Relaxed point defects in Li3Al3SiTe4Se4 (P2)

Each is one defect in a periodic cell, named by the atoms that it adds and removes. Nearby atoms may have rearranged, and its site needn't be the most stable one. Unless it was free, the lattice is the bulk crystal's, which may come from another functional.

Te in place of one Si atom (Al12Li12Se16Si3Te17, charge +1, atomic moments summing to 0.6 μB), relaxed in r2SCAN+rVV10:
60
Lattice="0.082 10.6853 6.2635 -0.082 10.6853 -6.2635 -11.9422 0 6.2712" pbc="T T T"
Li -0.08 10.704 -6.185
Se -1.541 9.487 -4.456
Al -0.063 8.184 -3.076
Al -3.046 10.788 -3.133
Se -4.548 9.487 -1.806
Te -1.575 6.709 -1.571
Te -1.484 12.244 -1.627
Se -4.383 14.705 -1.401
Li -6.016 10.693 -0.077
Si -3.081 2.878 0.043
Li -9.023 8.394 0.009
Li -2.945 8.501 0.005
Si -2.935 13.559 -0.041
Al -0.129 5.368 0.099
Se -1.462 14.65 1.314
Se -1.629 4.018 1.403
Se -7.322 14.752 1.376
Te -4.563 6.885 1.502
Te -4.442 12.303 1.533
Te -4.528 1.56 1.628
Te -10.505 6.759 1.638
Te -4.438 17.398 1.578
Se -1.403 9.572 1.836
Se -7.597 9.665 1.782
Te -10.846 12.367 2.004
Li -8.993 5.026 3.124
Li -2.965 5.356 3.132
Al -6.054 8.309 3.07
Al -2.965 10.85 3.133
Li -2.965 15.642 3.133
Al -5.951 18.874 3.079
Li -8.957 15.717 3.156
Al -9.113 10.827 3.26
Te -7.103 1.68 4.27
Se -4.524 9.571 4.432
Te -7.402 6.703 4.63
Se -10.507 9.434 4.608
Te -7.504 12.365 4.618
Te -7.45 17.453 4.641
Te -1.492 12.309 4.73
Te -1.366 6.881 4.764
Se -10.624 4.059 4.905
Se -10.445 14.73 4.977
Se -4.471 14.654 4.95
Al -5.797 5.371 6.169
Li -5.976 10.724 6.197
Al -5.942 16.067 6.23
Te -8.929 2.688 6.274
Li -8.936 8.243 6.269
Li -2.983 8.498 6.261
Li -11.895 10.724 6.341
Si -8.933 13.603 6.269
Al -11.931 16.064 6.309
Se -7.424 14.731 7.562
Te -10.468 6.702 7.908
Se -7.367 9.435 7.929
Te -10.364 12.366 7.919
Al -8.759 10.827 9.281
Al -11.817 8.307 9.468
Se -10.278 9.667 10.757

Li in place of one Se atom (Al12Li13Se15Si4Te16, charge +1), relaxed in r2SCAN+rVV10:
60
Lattice="0.082 10.6853 6.2635 -0.082 10.6853 -6.2635 -11.9422 0 6.2712" pbc="T T T"
Se -1.536 9.546 -4.523
Li -0.181 13.953 -3.297
Al -3.045 10.815 -3.158
Se -4.537 9.533 -1.788
Te -1.46 6.795 -1.589
Te -1.462 12.216 -1.532
Te -1.131 17.103 -1.49
Se -4.392 14.66 -1.31
Si -3.077 2.881 0.018
Li -3.005 8.396 0.03
Li -5.969 10.742 0.024
Al -5.915 15.998 0.001
Al -6.134 5.35 0.097
Li -8.907 8.579 0.07
Li 0.003 10.575 0.14
Si -2.898 13.585 0.055
Se -1.635 4.231 1.241
Se -7.421 14.566 1.231
Te -10.528 12.26 1.436
Se -1.385 14.66 1.374
Te -4.614 6.844 1.61
Te -10.377 6.856 1.63
Te -4.37 12.297 1.626
Te -4.496 1.723 1.716
Te -4.465 17.357 1.662
Se -1.437 9.363 1.923
Se -7.437 9.759 1.953
Al -11.96 8.263 3.115
Al -5.968 18.915 3.105
Li -8.883 5.257 3.25
Li -3.019 5.265 3.183
Al -5.96 8.356 3.241
Al -2.884 10.812 3.202
Al -9.08 10.967 3.213
Li -8.623 15.504 3.196
Li -2.923 15.664 3.231
Se -10.488 9.556 4.531
Te -7.421 1.607 4.606
Se -4.426 9.62 4.613
Te -1.434 12.431 4.674
Te -7.965 12.843 4.656
Te -7.475 17.479 4.712
Te -7.345 6.821 4.799
Se -10.409 4.011 4.88
Se -4.527 14.683 5.015
Li 0.024 10.633 6.131
Si -8.895 2.881 6.163
Al -11.864 5.386 6.214
Li -2.834 8.196 6.237
Li -6.058 11.067 6.165
Li -8.941 8.375 6.347
Al -11.492 15.732 6.438
Si -9.452 13.965 6.453
Se -7.6 14.715 7.669
Te -10.303 6.554 7.932
Se -7.339 9.585 7.983
Te -10.566 12.298 8.01
Al -8.872 10.837 9.339
Al -11.767 8.085 9.462
Se -10.332 9.519 10.736

Li in place of one Se atom (Al12Li13Se15Si4Te16, charge +3), relaxed in r2SCAN+rVV10:
60
Lattice="0.082 10.6853 6.2635 -0.082 10.6853 -6.2635 -11.9422 0 6.2712" pbc="T T T"
Se -1.497 9.562 -4.448
Li -0.229 13.805 -3.29
Al -3.034 10.808 -3.104
Se -4.55 9.543 -1.769
Te -1.467 6.804 -1.595
Te -1.511 12.226 -1.456
Se -4.479 14.645 -1.305
Si -3.007 2.835 0.001
Al -5.86 5.395 0.007
Li -8.988 8.517 0.004
Li -2.944 8.501 -0.011
Li -5.98 10.702 0.024
Al -5.98 16.021 -0.007
Si -3.041 13.56 0.065
Al -0.566 16.521 0.384
Se -1.611 4.169 1.271
Se -7.454 14.621 1.305
Se -1.471 14.625 1.405
Te -10.521 6.787 1.527
Te -4.451 6.875 1.576
Te -10.421 12.24 1.593
Te -4.508 17.434 1.603
Te -4.444 1.668 1.685
Te -4.489 12.319 1.665
Se -7.462 9.556 1.821
Se -1.424 9.597 1.813
Li -8.676 15.944 2.968
Li -3.135 5.097 3.111
Li -9.057 5.049 3.177
Al -5.966 8.246 3.169
Al -11.921 8.286 3.182
Al 0.037 8.279 3.157
Al -8.944 10.786 3.197
Al -2.955 10.853 3.179
Li -2.969 15.77 3.187
Al -5.972 18.91 3.161
Se -4.51 9.608 4.516
Te -7.378 12.518 4.505
Te -1.586 6.821 4.621
Se -10.402 9.526 4.576
Te -7.43 1.627 4.657
Te -7.42 6.702 4.665
Te -1.409 12.33 4.677
Te -7.418 17.445 4.784
Se -4.407 14.647 4.943
Se -10.462 3.949 4.968
Si -8.899 2.883 6.243
Al -11.919 5.38 6.231
Li -8.894 8.279 6.341
Li -3.017 8.533 6.32
Li -5.905 10.745 6.318
Li 0.058 10.685 6.261
Li -11.828 10.649 6.355
Si -8.351 13.195 6.613
Se -7.278 14.766 7.714
Te -10.31 12.42 7.851
Te -10.482 6.679 7.953
Se -7.403 9.532 8.056
Al -8.869 10.806 9.449
Se -10.405 9.558 10.774

Li in place of one Se atom (Al12Li13Se15Si4Te16, charge -1), loosely relaxed in r2SCAN+rVV10:
60
Lattice="0.082 10.6853 6.2635 -0.082 10.6853 -6.2635 -11.9422 0 6.2712" pbc="T T T"
Se -1.484 9.576 -4.41
Al -3.018 10.846 -3.095
Se -4.577 9.569 -1.77
Te -1.45 6.824 -1.515
Te -1.556 12.288 -1.473
Se -4.524 14.678 -1.302
Si -2.995 2.878 0.018
Al -5.979 5.322 0.027
Li -9.138 8.345 -0.023
Li -3.006 8.478 0.019
Li -6.035 10.747 0.007
Al -0.011 5.367 0.086
Li -12.008 10.786 0.074
Si -3.047 13.628 0.116
Se -1.625 14.842 1.334
Se -1.516 3.992 1.384
Se -7.529 14.788 1.377
Te -4.461 1.606 1.626
Te -4.463 6.753 1.571
Te -4.563 17.545 1.574
Se -7.482 9.434 1.679
Te -4.549 12.358 1.665
Se -1.463 9.624 1.767
Te -10.413 12.389 1.789
Li -8.996 4.975 2.968
Al -11.884 8.171 3.103
Al -5.97 8.2 3.09
Al -2.988 10.868 3.136
Li -2.912 5.214 3.246
Al -0.047 8.303 3.199
Al -8.803 10.769 3.158
Li -2.976 15.911 3.166
Al -6.049 18.958 3.161
Li -9.019 15.656 3.358
Se -4.457 9.494 4.435
Li -11.124 13.743 4.355
Se -10.412 9.529 4.462
Te -7.461 6.725 4.63
Te -7.195 12.102 4.629
Te -7.52 1.697 4.687
Te -1.438 12.34 4.66
Te -7.438 17.422 4.725
Te -1.517 6.979 4.802
Se -4.363 14.718 4.948
Se -10.448 4.039 5.024
Si -8.846 13.684 5.854
Al -11.927 15.787 5.903
Si -8.928 2.958 6.336
Al -5.933 5.383 6.25
Li -8.943 8.364 6.312
Li -5.866 10.55 6.332
Li -11.846 10.674 6.313
Li -2.946 8.596 6.358
Se -7.367 14.594 7.471
Te -10.36 12.485 7.683
Te -10.528 17.314 7.74
Te -10.477 6.732 8.008
Se -7.457 9.596 8.095
Al -8.996 10.992 9.33
Se -10.426 9.655 10.734

Li in place of one Se atom (Al12Li13Se15Si4Te16, charge -3), relaxed in r2SCAN+rVV10:
60
Lattice="0.082 10.6853 6.2635 -0.082 10.6853 -6.2635 -11.9422 0 6.2712" pbc="T T T"
Se -1.466 9.656 -4.404
Al -3.072 10.866 -3.102
Se -4.608 9.514 -1.822
Te -1.468 6.846 -1.48
Te -1.626 12.292 -1.438
Se -4.457 14.723 -1.315
Li -6.174 10.866 -0.166
Li -9.099 8.356 -0.065
Si -3.017 2.885 0.003
Al -5.972 5.42 -0.04
Li -2.965 8.589 -0.001
Si -3.089 13.615 0.157
Li -11.763 11.118 0.284
Se -7.544 14.604 1.176
Se -1.573 4.044 1.351
Se -1.687 14.815 1.428
Te -4.503 6.909 1.502
Te -4.584 17.517 1.494
Te -4.514 1.669 1.647
Se -7.609 9.614 1.713
Te -4.586 12.28 1.666
Se -1.381 9.622 1.8
Te -10.622 12.662 2.422
Li -9.097 4.917 3.006
Al -6.071 8.299 3.041
Al -2.966 10.844 3.134
Al -6.076 18.903 3.085
Li -2.925 5.322 3.191
Al -11.915 8.222 3.163
Li -9.059 15.118 3.238
Li -3.024 15.992 3.182
Al -8.969 10.901 3.304
Te -7.222 1.807 4.172
Se -4.456 9.464 4.412
Te -7.446 6.675 4.536
Se -10.395 9.411 4.601
Te -7.502 17.344 4.596
Te -7.163 12.074 4.722
Te -1.441 12.302 4.688
Te -1.447 6.992 4.803
Li -11.088 13.605 4.897
Se -4.382 14.743 4.921
Se -10.48 4.015 4.97
Si -8.712 13.791 5.868
Al -11.935 15.788 6.043
Si -8.962 2.511 6.153
Al -5.997 5.289 6.212
Al -11.903 5.309 6.314
Li -8.979 8.098 6.302
Li -11.819 10.71 6.295
Li -2.895 8.589 6.356
Li -5.82 10.512 6.368
Se -7.307 14.743 7.5
Te -10.286 12.533 7.622
Te -10.543 17.398 7.776
Se -7.493 9.431 7.936
Te -10.465 6.608 8.082
Al -8.826 10.998 9.209
Al -11.86 8.321 9.503
Se -10.331 9.776 10.714

Li in place of one Se atom (Al12Li13Se15Si4Te16, charge +2, atomic moments summing to 0.5 μB), relaxed in r2SCAN+rVV10:
60
Lattice="0.082 10.6853 6.2635 -0.082 10.6853 -6.2635 -11.9422 0 6.2712" pbc="T T T"
Se -1.491 9.55 -4.455
Li -0.222 13.804 -3.291
Al -3.046 10.799 -3.132
Se -4.573 9.54 -1.81
Te -1.431 6.833 -1.558
Te -1.527 12.21 -1.471
Se -4.505 14.625 -1.333
Si -3.005 2.849 -0.028
Al -5.873 5.407 0.03
Li -8.963 8.458 0.011
Li -2.92 8.579 -0.04
Li -6.001 10.67 0.031
Si -3.061 13.552 0.043
Al -0.59 16.519 0.376
Se -1.616 4.166 1.272
Se -7.473 14.653 1.264
Se -1.498 14.622 1.392
Se -7.322 4.194 1.488
Te -4.433 6.955 1.528
Te -4.435 1.645 1.634
Te -10.438 12.229 1.563
Te -4.515 17.434 1.573
Te -4.492 12.304 1.653
Se -7.493 9.565 1.837
Se -1.377 9.593 1.813
Li -9.039 5.012 3.144
Li -3.211 5.095 3.052
Al -6.008 18.915 3.109
Al -11.892 8.309 3.195
Al -5.955 8.279 3.151
Al -2.938 10.844 3.162
Al -8.913 10.869 3.236
Li -8.702 15.619 3.2
Li -2.96 15.81 3.198
Te -7.571 12.772 4.448
Se -4.515 9.645 4.517
Te -7.413 6.732 4.642
Te -1.617 6.793 4.602
Se -10.385 9.558 4.59
Te -7.452 1.578 4.653
Te -1.4 12.341 4.654
Te -7.4 17.429 4.738
Se -4.403 14.676 4.936
Se -10.458 3.971 4.97
Si -8.901 2.869 6.225
Al -5.909 5.344 6.22
Li 0.053 10.677 6.234
Li -6.021 10.878 6.196
Al -11.89 5.388 6.273
Li -3.032 8.539 6.297
Li -8.922 8.232 6.366
Li -11.757 10.736 6.397
Si -7.973 12.889 6.929
Te -10.463 17.452 7.8
Te -10.266 12.484 7.889
Se -7.439 9.545 8.032
Te -10.426 6.578 8.055
Al -11.891 8.237 9.441
Al -8.959 10.811 9.429
Se -10.404 9.491 10.81

Li in place of one Te atom (Al12Li13Se16Si4Te15, charge +1), relaxed in r2SCAN+rVV10:
60
Lattice="0.082 10.6853 6.2635 -0.082 10.6853 -6.2635 -11.9422 0 6.2712" pbc="T T T"
Se -1.412 9.581 -4.668
Li -0.099 13.741 -3.412
Al -2.987 10.767 -3.29
Se -4.436 9.456 -1.914
Te -1.232 6.709 -1.633
Te -1.541 12.185 -1.606
Se -4.553 14.616 -1.367
Li -5.93 10.708 -0.256
Si -3.112 2.909 -0.08
Li -2.886 8.36 -0.066
Si -3.027 13.537 -0.051
Li -9.05 8.339 -0.028
Al -6.068 15.937 -0.001
Si -8.771 12.95 0.791
Se -1.507 14.654 1.233
Se -1.868 4.262 1.347
Te -4.56 6.796 1.472
Te -4.487 12.25 1.517
Te -4.522 17.445 1.461
Te -4.494 1.603 1.559
Te -10.413 6.582 1.587
Se -7.382 9.522 1.57
Se -7.379 14.64 1.562
Se -1.418 9.571 1.775
Al -8.763 11.109 2.678
Al -11.835 8.27 2.972
Li -8.955 15.925 3.043
Al -5.957 18.921 3.036
Al -6.041 8.185 3.056
Al -2.993 10.818 3.088
Li -2.899 15.853 3.075
Li -8.865 4.628 3.152
Li -3.2 5.305 3.251
Se -10.388 9.869 4.053
Se -4.499 9.48 4.407
Te -7.512 6.642 4.627
Te -1.321 6.736 4.617
Te -7.377 12.278 4.571
Te -1.508 12.43 4.558
Te -7.427 17.502 4.618
Te -7.611 1.843 4.754
Se -10.382 14.687 4.82
Se -4.45 14.715 4.805
Li -8.892 8.656 5.982
Si -8.887 13.487 6.136
Al -5.937 16.039 6.142
Li -11.832 0.481 6.25
Li -2.881 8.409 6.163
Li -11.813 10.627 6.206
Li -5.905 10.641 6.223
Al -11.898 15.984 6.224
Al -11.93 5.29 6.487
Se -10.863 3.013 6.795
Se -7.396 14.624 7.434
Te -10.348 6.946 7.733
Te -10.386 12.363 7.834
Se -7.408 9.608 8.046
Al -11.835 8.314 9.4
Al -8.874 10.897 9.444
Se -10.405 9.654 10.815

Li in place of one Te atom (Al12Li13Se16Si4Te15, charge +3), relaxed in r2SCAN+rVV10:
60
Lattice="0.082 10.6853 6.2635 -0.082 10.6853 -6.2635 -11.9422 0 6.2712" pbc="T T T"
Se -1.674 9.671 -4.389
Al -0.057 8.423 -3.084
Al -3.045 11.041 -2.975
Se -4.62 9.655 -1.776
Te -1.393 6.864 -1.519
Te -1.488 12.505 -1.534
Se -4.467 14.728 -1.193
Si -2.698 2.786 -0.11
Li -0.085 20.987 -0.145
Li -3.028 8.353 0.036
Li -6.047 10.886 0.042
Al -0.115 16.132 0.143
Si -2.995 13.623 0.157
Li -9.34 9.281 0.457
Al -5.341 4.441 0.754
Se -1.304 3.946 1.274
Te -10.383 12.006 1.343
Se -7.622 14.554 1.271
Te -4.42 1.846 1.543
Se -1.504 14.745 1.496
Te -10.542 6.957 1.584
Te -4.324 6.597 1.726
Se -1.399 9.511 1.739
Te -4.442 12.315 1.717
Te -4.69 17.307 1.778
Se -7.275 9.526 1.862
Li -9.951 14.694 2.527
Al -5.735 19.372 2.717
Li -8.933 5.059 3.053
Al -2.903 10.755 3.148
Al -5.858 8.107 3.217
Al -8.824 10.844 3.15
Li -2.713 4.912 3.274
Li -2.862 15.93 3.273
Te -7.336 1.704 4.436
Se -4.405 9.496 4.546
Se -10.429 9.687 4.497
Te -7.426 12.597 4.493
Te -1.225 12.147 4.581
Te -7.461 6.71 4.671
Te -1.422 6.851 4.745
Se -10.424 3.948 4.813
Se -4.212 14.574 4.953
Se -10.5 14.903 4.994
Li -9.328 17.241 5.093
Li -5.886 10.944 6.026
Si -8.894 2.796 6.057
Al -11.814 5.339 6.199
Li -8.997 8.342 6.187
Si -8.931 13.675 6.173
Al -6.048 5.287 6.284
Li -11.91 10.801 6.289
Li -3.004 8.341 6.409
Se -7.611 15.368 7.043
Se -7.379 9.671 7.781
Te -10.318 6.64 7.894
Te -10.359 12.469 7.854
Al -11.873 8.153 9.324
Al -8.831 10.889 9.279
Se -10.131 9.316 10.605

Li in place of one Te atom (Al12Li13Se16Si4Te15, charge -1), relaxed in r2SCAN+rVV10:
60
Lattice="0.082 10.6853 6.2635 -0.082 10.6853 -6.2635 -11.9422 0 6.2712" pbc="T T T"
Se -1.477 9.57 -4.473
Al -0.075 8.152 -3.093
Al -3.018 10.809 -3.125
Se -4.566 9.605 -1.757
Te -1.643 6.737 -1.59
Te -1.466 12.252 -1.596
Se -4.447 14.638 -1.318
Al -0.002 5.385 -0.106
Si -2.907 2.779 0.02
Li -8.942 8.445 0.001
Li -3.062 8.425 0.023
Li -6.109 10.81 0.038
Si -2.947 13.539 0.001
Al -5.992 15.986 0.006
Li -11.534 10.818 0.397
Se -1.349 3.917 1.324
Se -7.51 14.702 1.295
Se -1.436 14.663 1.296
Te -4.473 17.478 1.547
Te -4.449 1.632 1.631
Te -4.502 6.691 1.59
Te -4.413 12.345 1.65
Se -1.457 9.518 1.779
Se -7.491 9.571 1.784
Li -10.99 13.241 2.383
Al -9.513 10.79 2.795
Li -8.906 5.105 3.032
Li -2.92 5.005 3.105
Al -5.989 8.263 3.09
Li -2.987 15.707 3.067
Li -8.811 15.857 3.091
Al -5.93 18.954 3.119
Al -2.903 10.829 3.163
Te -7.679 12.193 4.414
Se -4.461 9.559 4.463
Se -10.477 9.299 4.553
Te -7.366 6.729 4.66
Te -1.458 6.752 4.662
Te -7.337 17.452 4.701
Te -7.672 1.707 4.808
Se -10.449 4.195 4.802
Te -1.315 12.184 4.759
Se -10.414 14.713 4.816
Se -4.333 14.568 4.951
Si -8.936 13.465 6.119
Li -11.873 10.569 6.25
Li -6.005 10.813 6.158
Al -5.87 15.939 6.234
Al -11.936 16.021 6.195
Li -8.861 8.341 6.301
Li -2.884 8.493 6.251
Si -9.294 2.957 6.46
Se -7.444 14.589 7.461
Te -10.415 12.308 7.81
Te -10.459 17.444 7.777
Te -10.469 6.734 7.859
Se -7.365 9.591 8.063
Al -11.897 8.229 9.418
Al -8.889 10.886 9.42
Se -10.401 9.553 10.749

Li in place of one Te atom (Al12Li13Se16Si4Te15, charge -3), relaxed in r2SCAN+rVV10:
60
Lattice="0.082 10.6853 6.2635 -0.082 10.6853 -6.2635 -11.9422 0 6.2712" pbc="T T T"
Se -1.576 9.689 -4.458
Al -0.157 8.237 -3.108
Al -3.198 10.893 -3.075
Se -4.58 9.507 -1.677
Te -1.61 6.665 -1.637
Te -1.523 12.25 -1.558
Se -4.459 14.713 -1.252
Al -0.002 5.269 -0.116
Al -0.004 16.031 -0.113
Li -3.072 8.254 -0.009
Si -2.965 13.571 0.033
Li -8.896 8.457 0.067
Li -11.715 10.816 0.081
Li -6.055 10.786 0.062
Al -5.991 16.042 0.063
Se -1.275 3.762 1.236
Se -7.466 14.704 1.334
Se -1.478 14.759 1.291
Te -4.498 6.647 1.645
Te -4.494 17.532 1.599
Se -1.454 9.344 1.659
Te -4.345 12.306 1.684
Se -7.423 9.568 1.836
Te -4.714 1.814 2.029
Li -11.113 13.249 2.274
Al -9.482 10.843 2.773
Li -2.912 4.748 2.961
Li -8.866 5.271 3.004
Al -2.641 10.854 3.106
Li -3.09 15.64 3.144
Li -8.831 15.823 3.125
Al -5.844 8.343 3.152
Al -6.007 18.987 3.152
Te -0.87 12.281 4.253
Te -7.652 12.184 4.427
Se -10.537 9.371 4.537
Se -4.311 9.699 4.483
Te -1.485 6.684 4.579
Te -7.298 6.843 4.704
Te -7.378 17.456 4.729
Se -10.308 4.267 4.791
Se -10.443 14.685 4.818
Te -7.692 1.634 4.851
Se -4.365 14.545 5.017
Li -2.847 8.465 6.236
Si -2.875 13.066 6.233
Si -8.945 13.433 6.151
Al -5.856 15.918 6.222
Li -8.911 8.394 6.286
Li -11.886 10.633 6.319
Li -5.896 10.984 6.293
Si -9.259 2.982 6.476
Se -7.498 14.668 7.465
Te -10.436 6.676 7.803
Te -10.533 17.525 7.761
Te -10.512 12.412 7.941
Se -7.422 9.627 8.067
Al -11.881 8.141 9.351
Al -8.98 10.88 9.448
Se -10.342 9.362 10.732

Li in place of one Te atom (Al12Li13Se16Si4Te15, charge +2, atomic moments summing to 0.6 μB), relaxed in r2SCAN+rVV10:
60
Lattice="0.082 10.6853 6.2635 -0.082 10.6853 -6.2635 -11.9422 0 6.2712" pbc="T T T"
Se -1.4 9.581 -4.661
Li -0.112 13.754 -3.395
Al -2.98 10.761 -3.286
Se -4.438 9.46 -1.914
Te -1.23 6.73 -1.631
Te -1.536 12.172 -1.597
Se -4.548 14.597 -1.366
Li -5.944 10.7 -0.274
Si -3.11 2.893 -0.072
Li -2.902 8.363 -0.065
Si -3.001 13.546 -0.055
Li -9.049 8.354 -0.034
Al -6.021 15.927 0.016
Si -8.787 12.927 0.759
Se -1.491 14.657 1.245
Se -1.873 4.268 1.329
Te -4.559 6.786 1.472
Te -4.486 12.258 1.498
Te -4.502 17.439 1.482
Te -4.488 1.604 1.572
Te -10.401 6.596 1.584
Se -7.362 9.511 1.573
Se -7.385 14.603 1.585
Se -1.44 9.575 1.774
Al -8.767 11.102 2.628
Al -11.814 8.282 2.971
Al -5.953 18.926 3.036
Al -6.034 8.167 3.071
Al -2.998 10.819 3.11
Li -2.892 15.836 3.081
Li -8.97 15.943 3.051
Li -8.883 4.681 3.153
Li -3.207 5.288 3.247
Se -10.352 9.891 4.06
Se -4.499 9.476 4.42
Te -1.508 12.445 4.549
Te -1.327 6.726 4.603
Te -7.385 12.316 4.565
Te -7.434 17.505 4.612
Te -7.615 1.846 4.736
Te -7.499 6.62 4.655
Se -10.389 14.715 4.818
Se -4.48 14.69 4.805
Li -8.882 8.638 5.99
Si -8.908 13.542 6.149
Al -5.957 16.048 6.149
Li -11.855 0.455 6.245
Li -2.868 8.403 6.166
Li -11.825 10.593 6.201
Li -5.878 10.643 6.239
Al -11.902 16.008 6.232
Al -11.933 5.292 6.471
Se -10.868 3.01 6.799
Se -7.395 14.627 7.454
Te -10.359 6.955 7.72
Te -10.38 12.331 7.791
Se -7.408 9.604 8.034
Al -11.849 8.32 9.4
Al -8.875 10.887 9.438
Se -10.412 9.657 10.806

Li in place of one Te atom (Al12Li13Se16Si4Te15, charge -2, atomic moments summing to 0.5 μB), relaxed in r2SCAN+rVV10:
60
Lattice="0.082 10.6853 6.2635 -0.082 10.6853 -6.2635 -11.9422 0 6.2712" pbc="T T T"
Se -1.541 9.634 -4.469
Al -0.125 8.203 -3.11
Al -3.12 10.85 -3.098
Se -4.563 9.536 -1.704
Te -1.613 6.692 -1.621
Te -1.501 12.256 -1.582
Se -4.461 14.678 -1.288
Al -0.005 16.03 -0.095
Si -2.896 2.618 -0.003
Li -3.065 8.302 0.011
Li -8.915 8.48 0.037
Si -2.962 13.558 0.014
Al -5.996 16.006 0.044
Li -6.076 10.775 0.052
Li -11.666 10.802 0.191
Se -1.272 3.871 1.273
Se -7.493 14.686 1.317
Se -1.458 14.71 1.293
Te -4.508 6.651 1.631
Te -4.485 17.493 1.583
Se -1.461 9.419 1.709
Te -4.382 12.316 1.657
Te -4.595 1.723 1.842
Se -7.458 9.579 1.829
Li -11.084 13.241 2.281
Al -9.51 10.832 2.793
Li -2.904 4.849 3.028
Li -8.886 5.248 3.014
Al -5.917 8.301 3.13
Al -2.774 10.84 3.13
Li -3.041 15.664 3.109
Li -8.818 15.833 3.115
Al -5.964 18.958 3.15
Se -10.52 9.34 4.541
Se -4.381 9.628 4.473
Te -7.689 12.173 4.478
Te -1.099 12.267 4.481
Te -1.472 6.709 4.606
Te -7.331 6.797 4.701
Te -7.368 17.455 4.73
Te -7.664 1.655 4.83
Se -10.358 4.232 4.773
Se -10.434 14.695 4.826
Se -4.351 14.568 4.987
Al -11.905 5.347 6.148
Li -2.869 8.459 6.241
Li -5.939 10.882 6.242
Si -8.958 13.466 6.162
Al -5.871 15.92 6.236
Li -8.881 8.405 6.285
Li -11.888 10.603 6.279
Si -9.272 2.962 6.449
Se -7.483 14.631 7.49
Te -10.417 6.725 7.824
Te -10.505 17.507 7.753
Te -10.454 12.338 7.877
Se -7.379 9.599 8.071
Al -11.887 8.179 9.372
Al -8.916 10.872 9.435
Se -10.375 9.457 10.733

Li in place of one Al atom (Al11Li13Se16Si4Te16, charge -1, atomic moments summing to 0.6 μB), relaxed in r2SCAN+rVV10:
60
Lattice="0.082 10.6853 6.2635 -0.082 10.6853 -6.2635 -11.9422 0 6.2712" pbc="T T T"
Se -1.546 9.58 -4.46
Al -0.044 8.292 -3.086
Al -3.108 10.83 -3.124
Se -4.532 9.447 -1.768
Te -1.576 12.274 -1.561
Te -1.247 6.921 -1.252
Se -4.494 14.696 -1.314
Li -0.001 0.073 -0.002
Li 0 4.771 -0.002
Li -9.037 8.419 -0.017
Li -5.93 10.615 0.042
Li 0 10.646 -0.001
Si -3.023 13.566 0.029
Al -5.97 16.036 0.032
Al -0.001 16.022 -0.001
Li -2.975 8.51 0.074
Si -3.099 2.866 0.176
Se -7.532 14.714 1.271
Se -1.498 14.681 1.335
Se -1.689 3.894 1.519
Te -4.557 6.809 1.536
Te -10.433 12.401 1.512
Te -4.642 1.501 1.621
Te -10.561 6.785 1.6
Te -4.438 17.401 1.641
Te -4.532 12.375 1.651
Se -7.477 9.551 1.772
Se -1.506 9.665 1.855
Li -9.176 15.822 2.921
Li -8.912 5.168 3.131
Li -3.031 5.168 3.139
Al -5.971 8.268 3.135
Al -8.949 10.941 3.061
Al -5.971 18.864 3.134
Al -2.994 10.941 3.208
Li -2.766 15.822 3.349
Se -10.437 9.665 4.414
Se -4.465 9.551 4.498
Te -7.301 1.501 4.649
Te -7.41 12.375 4.617
Te -7.504 17.401 4.628
Se -10.254 3.893 4.75
Te -7.386 6.81 4.733
Te -1.382 6.785 4.668
Te -1.51 12.402 4.756
Se -10.445 14.681 4.935
Se -4.411 14.714 4.999
Si -8.843 2.866 6.093
Li -8.968 8.51 6.196
Li -6.013 10.616 6.227
Si -8.919 13.566 6.239
Al -5.973 16.036 6.237
Li -2.905 8.419 6.286
Te -10.697 6.921 7.521
Se -7.449 14.696 7.584
Te -10.366 12.275 7.83
Se -7.411 9.447 8.037
Al -11.898 8.292 9.355
Al -8.835 10.829 9.393
Se -10.396 9.579 10.729

Li in place of one Si atom (Al12Li13Se16Si3Te16, charge -3), relaxed in r2SCAN+rVV10:
60
Lattice="0.082 10.6853 6.2635 -0.082 10.6853 -6.2635 -11.9422 0 6.2712" pbc="T T T"
Se -1.57 9.585 -4.492
Al -0.1 8.258 -3.111
Al -3.047 10.896 -3.129
Se -4.523 9.585 -1.767
Te -1.464 12.393 -1.664
Te -1.616 6.862 -1.553
Se -4.425 14.739 -1.245
Al -0.029 5.281 -0.19
Li -6.147 10.788 -0.072
Si -3.057 2.858 -0.006
Li -9.016 8.549 0.004
Li -3.056 8.486 0.045
Si -2.955 13.544 0.009
Li -11.89 10.789 0.086
Al -5.983 15.965 0.193
Se -1.586 4.053 1.247
Se -1.452 14.651 1.362
Se -7.283 14.671 1.515
Te -10.542 6.839 1.577
Te -4.545 6.768 1.576
Te -4.448 12.259 1.579
Te -4.396 17.546 1.554
Te -4.55 1.707 1.669
Se -1.436 9.528 1.792
Te -10.598 12.338 1.798
Se -7.502 9.592 1.858
Li -8.864 15.722 3.036
Li -2.966 5.087 3.132
Al -2.964 10.805 3.134
Li -2.965 15.804 3.132
Al -5.91 18.943 3.114
Li -9.093 5.042 3.238
Al -6.038 8.217 3.155
Al -9.142 10.862 3.17
Te -7.354 1.653 4.479
Se -4.49 9.528 4.476
Se -10.466 9.389 4.572
Te -7.357 6.637 4.711
Te -1.385 6.766 4.688
Te -7.488 12.262 4.69
Te -1.481 12.261 4.688
Te -7.41 17.522 4.696
Se -10.669 3.987 4.763
Se -4.477 14.652 4.905
Se -10.391 14.745 4.962
Li -2.871 8.485 6.221
Li -11.921 10.691 6.22
Al -5.955 16.027 6.236
Li -8.939 2.983 6.27
Li -8.935 8.196 6.269
Li -5.949 10.69 6.318
Si -8.935 13.551 6.271
Al -11.917 16.028 6.302
Se -7.482 14.748 7.579
Te -10.512 6.637 7.827
Te -10.383 12.262 7.85
Se -7.405 9.389 7.966
Al -11.831 8.216 9.383
Al -8.729 10.861 9.37
Se -10.369 9.592 10.681
